Relaxed structures from a DFT study of an adlayer of CN on Co/Si-terminated CoSi(100)

They can include metastable forms and reference structures, such as a clean host or a free molecule. Learned potentials proposed many of the starting structures, and made any amorphous part.

A slab (C18Co48N18Si48), relaxed in rev-vdW-DF2 with the first 48 atoms held:
132
Lattice="12.4992 0 0 -3.1248 9.3744 0 0 0 25" pbc="T T F"
Co 0 2.219 6
Co 6.25 2.219 6
Co 3.125 5.344 6
Co 9.374 5.344 6
Co 0 8.469 6
Co 6.25 8.469 6
Si 0.983 0 6.055
Si 7.232 0 6.055
Si 4.107 3.125 6.055
Si 10.357 3.125 6.055
Si 0.983 6.25 6.055
Si 7.232 6.25 6.055
Si 4.687 0.58 6.874
Si 10.937 0.58 6.874
Co 2.468 1.562 6.929
Co 8.718 1.562 6.929
Si 1.562 3.704 6.874
Si 7.812 3.704 6.874
Co -0.657 4.687 6.929
Co 5.593 4.687 6.929
Si -1.562 6.829 6.874
Si 4.687 6.829 6.874
Co 2.468 7.812 6.929
Co 8.718 7.812 6.929
Co 4.687 2.468 8.21
Co 10.937 2.468 8.21
Co 1.562 5.593 8.21
Co 7.812 5.593 8.21
Co -1.562 8.718 8.21
Co 4.687 8.718 8.21
Si 0.58 1.562 8.264
Si 6.829 1.562 8.264
Si 3.704 4.687 8.264
Si 9.954 4.687 8.264
Si 0.58 7.812 8.264
Si 6.829 7.812 8.264
Co 5.344 0 9.139
Co 11.594 0 9.139
Si 3.125 0.983 9.084
Si 9.374 0.983 9.084
Co 2.219 3.125 9.139
Co 8.469 3.125 9.139
Si 0 4.107 9.084
Si 6.25 4.107 9.084
Co -0.906 6.25 9.139
Co 5.344 6.25 9.139
Si 3.125 7.232 9.084
Si 9.374 7.232 9.084
Co 0.009 2.204 10.419
Co 6.249 2.223 10.416
Co 3.128 5.352 10.38
Co 0 8.491 10.439
Co 6.242 8.458 10.441
Si 0.982 0.003 10.49
Si 4.093 3.124 10.461
Si 10.361 3.106 10.517
Co 9.382 5.333 10.45
Si 7.241 6.246 10.485
Si 0.972 6.278 10.466
Si 4.108 9.371 10.523
Si 4.707 0.545 11.296
Si 1.534 3.712 11.29
Si 7.849 3.67 11.324
Co -0.631 4.685 11.309
Co 5.625 4.674 11.275
Si -1.516 6.815 11.339
Si 4.686 6.833 11.256
Co 2.485 7.787 11.322
Co 8.763 7.773 11.318
Si 10.862 0.544 11.369
Co 2.464 1.582 11.405
Co 8.701 1.565 11.361
Co 1.646 5.603 12.541
Co 11.024 2.394 12.649
Co 4.705 2.472 12.562
Si 0.65 1.645 12.723
Si 3.68 4.754 12.673
Co 7.895 5.526 12.708
Co -1.498 8.758 12.699
Si 6.914 1.496 12.771
Si 10.142 4.58 12.803
Si 6.844 7.806 12.752
Co 4.628 8.584 12.788
Si 0.649 7.736 12.998
Si 6.161 4.024 13.398
Co 5.373 6.097 13.383
Si 9.409 7.141 13.42
Co 8.504 9.202 13.444
Si 3.285 0.843 13.501
Co 2.259 9.304 13.455
Si 3.105 7.09 13.688
Co -1.053 6.275 13.778
Co 8.377 3.34 13.873
C 3.919 3.244 14.079
C 1.137 4.773 14.056
C 11.304 1.638 14.446
Co 0.023 2.968 14.515
C 8.191 5.147 14.543
C 5.057 8.962 14.461
C -2.061 9.061 14.482
C 6.896 3.036 15.037
N 10.853 0.635 15.062
C 5.528 6.091 15.107
C -0.019 7.185 15.09
C 4.655 0.43 15.23
N 3.589 3.576 15.171
N 1.155 4.432 15.212
N 3.485 0.951 15.274
C 9.192 2.928 15.392
C -1.442 5.542 15.353
C 3.014 6.728 15.501
N 5.395 9.104 15.6
N 8.136 5.547 15.722
N -2.141 9.226 15.651
N 6.218 2.944 16.001
N 0.369 7.543 16.138
N 5.995 6.219 16.22
C 7.376 6.582 16.216
C 0.088 2.652 16.277
C 5.48 0.244 16.379
Si 6.964 9.172 16.367
N 9.528 2.912 16.538
N -1.586 5.163 16.474
N 7.811 7.723 16.529
N 3.049 6.44 16.63
N 6.227 0.141 17.267
N -0.337 2.833 17.388
Si 10.706 3.773 17.469
C 10.005 0.599 18.006
N 10.019 1.068 19.07
C 10.145 4.245 19.117
N 9.76 4.637 20.14
